Relaxed surfaces of PdAg3 (Cmmm)

Miller indices refer to the conventional cell with roughly a = 8.1 Å, b = 5.7 Å, c = 2.9 Å. A slab's termination, or an adsorbate's site, needn't be the most stable one. Unless it was free, the lattice is the bulk crystal's, which may come from another functional.

A (110) slab (6 Ag and 2 Pd atoms), relaxed in RPBE with the first 4 atoms held:
8
Lattice="2.9748 0 0 0 5.0183 0 0 0 21.5526" pbc="T T F"
Ag 0 3.274 5.935
Ag 1.487 0.779 5.975
Pd 0 1.564 8.334
Ag 1.487 4.073 8.334
Ag 1.487 2.374 10.7
Ag 0 4.906 10.727
Pd 0 3.195 12.99
Ag 1.487 0.685 13.16

A (110) slab with O added as an adsorbate (12 Ag, 1 O and 4 Pd atoms), relaxed in RPBE with the first 8 atoms held:
17
Lattice="2.9748 5.0183 0 -2.9748 5.0183 0 0 0 21.5526" pbc="T T F"
Ag 0 3.274 5.935
Ag 0 8.292 5.935
Ag -1.487 5.797 5.975
Ag 1.487 5.797 5.975
Pd 0 1.564 8.334
Ag -1.487 4.073 8.334
Ag 1.487 4.073 8.334
Pd 0 6.582 8.334
Ag 0.003 4.896 10.721
Ag -1.488 7.383 10.726
Ag 1.487 7.39 10.706
Ag -0.004 9.914 10.721
Pd 0.046 3.225 13.044
Pd -0.049 8.243 13.044
Ag 1.487 5.725 13.139
Ag -1.489 5.828 13.191
O -1.489 3.856 14.192

A (110) slab with O added as an adsorbate (12 Ag, 1 O and 4 Pd atoms), relaxed in RPBE with the first 8 atoms held:
17
Lattice="2.9748 5.0183 0 -2.9748 5.0183 0 0 0 21.5526" pbc="T T F"
Ag 0 3.274 5.935
Ag 0 8.292 5.935
Ag -1.487 5.797 5.975
Ag 1.487 5.797 5.975
Pd 0 1.564 8.334
Ag -1.487 4.073 8.334
Ag 1.487 4.073 8.334
Pd 0 6.582 8.334
Ag -1.487 7.383 10.698
Ag 1.487 7.384 10.703
Ag 0.018 4.887 10.758
Ag -0.018 9.905 10.758
Pd 0.065 3.155 13.058
Pd -0.065 8.173 13.058
Ag -1.487 5.666 13.171
Ag 1.487 5.58 13.274
O -1.487 2.593 14.219

A (110) slab with OH added as an adsorbate (12 Ag, 1 H, 1 O and 4 Pd atoms), relaxed in RPBE with the first 8 atoms held:
18
Lattice="2.9748 5.0183 0 -2.9748 5.0183 0 0 0 21.5526" pbc="T T F"
Ag -1.487 5.651 5.9
Ag 1.487 5.651 5.9
Pd 0 3.145 6.043
Pd 0 8.164 6.043
Ag 0 4.855 8.334
Ag -1.487 7.365 8.334
Ag 1.487 7.365 8.334
Ag 0 9.874 8.334
Pd 0 1.54 10.697
Ag -1.498 4.06 10.711
Ag 1.498 4.06 10.711
Pd 0 6.565 10.773
Ag 0 3.204 13.003
Ag -1.433 5.766 13.093
Ag 1.433 5.766 13.093
Ag 0 8.196 13.129
O 0 9.912 14.649
H 0.001 9.737 15.604

A (110) slab with OH added as an adsorbate (12 Ag, 1 H, 1 O and 4 Pd atoms), relaxed in RPBE with the first 8 atoms held:
18
Lattice="2.9748 5.0183 0 -2.9748 5.0183 0 0 0 21.5526" pbc="T T F"
Ag -1.487 5.651 5.9
Ag 1.487 5.651 5.9
Pd 0 3.145 6.043
Pd 0 8.164 6.043
Ag 0 4.855 8.334
Ag -1.487 7.365 8.334
Ag 1.487 7.365 8.334
Ag 0 9.874 8.334
Pd 0.015 1.559 10.717
Ag -1.488 4.05 10.729
Ag 1.487 4.054 10.734
Pd -0.018 6.578 10.717
Ag 1.486 5.789 13.002
Ag 0.043 3.22 13.135
Ag -1.489 5.803 13.078
Ag -0.045 8.239 13.135
O -1.49 4.084 14.681
H -1.492 4.168 15.648

A (110) slab with OH added as an adsorbate (12 Ag, 1 H, 1 O and 4 Pd atoms), relaxed in RPBE with the first 8 atoms held:
18
Lattice="2.9748 5.0183 0 -2.9748 5.0183 0 0 0 21.5526" pbc="T T F"
Ag 0 3.274 5.935
Ag 0 8.292 5.935
Ag -1.487 5.797 5.975
Ag 1.487 5.797 5.975
Pd 0 1.564 8.334
Ag -1.487 4.073 8.334
Ag 1.487 4.073 8.334
Pd 0 6.582 8.334
Ag 0.005 4.872 10.723
Ag -1.487 7.391 10.724
Ag 1.487 7.369 10.716
Ag -0.005 9.89 10.723
Pd 0.033 3.117 13.069
Ag 1.487 5.582 13.127
Ag -1.487 5.67 13.101
Pd -0.033 8.136 13.069
O -1.487 2.964 14.643
H -1.487 3.776 15.178

A (110) slab with OH added as an adsorbate (12 Ag, 1 H, 1 O and 4 Pd atoms), relaxed in RPBE with the first 8 atoms held:
18
Lattice="2.9748 5.0183 0 -2.9748 5.0183 0 0 0 21.5526" pbc="T T F"
Ag -1.487 5.651 5.9
Ag 1.487 5.651 5.9
Pd 0 3.145 6.043
Pd 0 8.164 6.043
Ag 0 4.855 8.334
Ag -1.487 7.365 8.334
Ag 1.487 7.365 8.334
Ag 0 9.874 8.334
Pd 0 1.56 10.719
Ag -1.483 4.058 10.735
Ag 1.483 4.058 10.735
Pd 0 6.578 10.711
Ag -1.487 5.799 13.05
Ag 1.487 5.799 13.05
Ag 0 8.282 13.128
Ag 0 3.276 13.153
O 0 3.238 15.261
H 0 4.128 15.653
